Relaxed surfaces of TiBr2 (P63/mmc)

Miller indices refer to the conventional cell with roughly a = 3.4 Å, c = 12.9 Å. A slab's termination, or an adsorbate's site, needn't be the most stable one. Unless it was free, the lattice is the bulk crystal's, which may come from another functional.

A (0001) slab (16 Br and 8 Ti atoms), relaxed in r2SCAN+rVV10:
24
Lattice="6.0806 0 0 0 7.0127 0 0 0 24.7522" pbc="T T F"
Br 1.018 1.775 7.35
Br 4.058 3.485 7.35
Br 1.018 5.281 7.35
Br 4.058 6.991 7.35
Ti 2.034 0.033 9.043
Ti 5.075 1.72 9.043
Ti 2.034 3.539 9.043
Ti 5.075 5.227 9.043
Br 1.018 1.775 10.735
Br 4.058 3.485 10.735
Br 1.018 5.281 10.735
Br 4.058 6.991 10.735
Br 5.062 1.775 14.017
Br 2.022 3.485 14.017
Br 5.062 5.281 14.017
Br 2.022 6.991 14.017
Ti 4.046 0.033 15.71
Ti 1.006 1.72 15.71
Ti 4.046 3.539 15.71
Ti 1.006 5.227 15.71
Br 5.062 1.775 17.402
Br 2.022 3.485 17.402
Br 5.062 5.281 17.402
Br 2.022 6.991 17.402
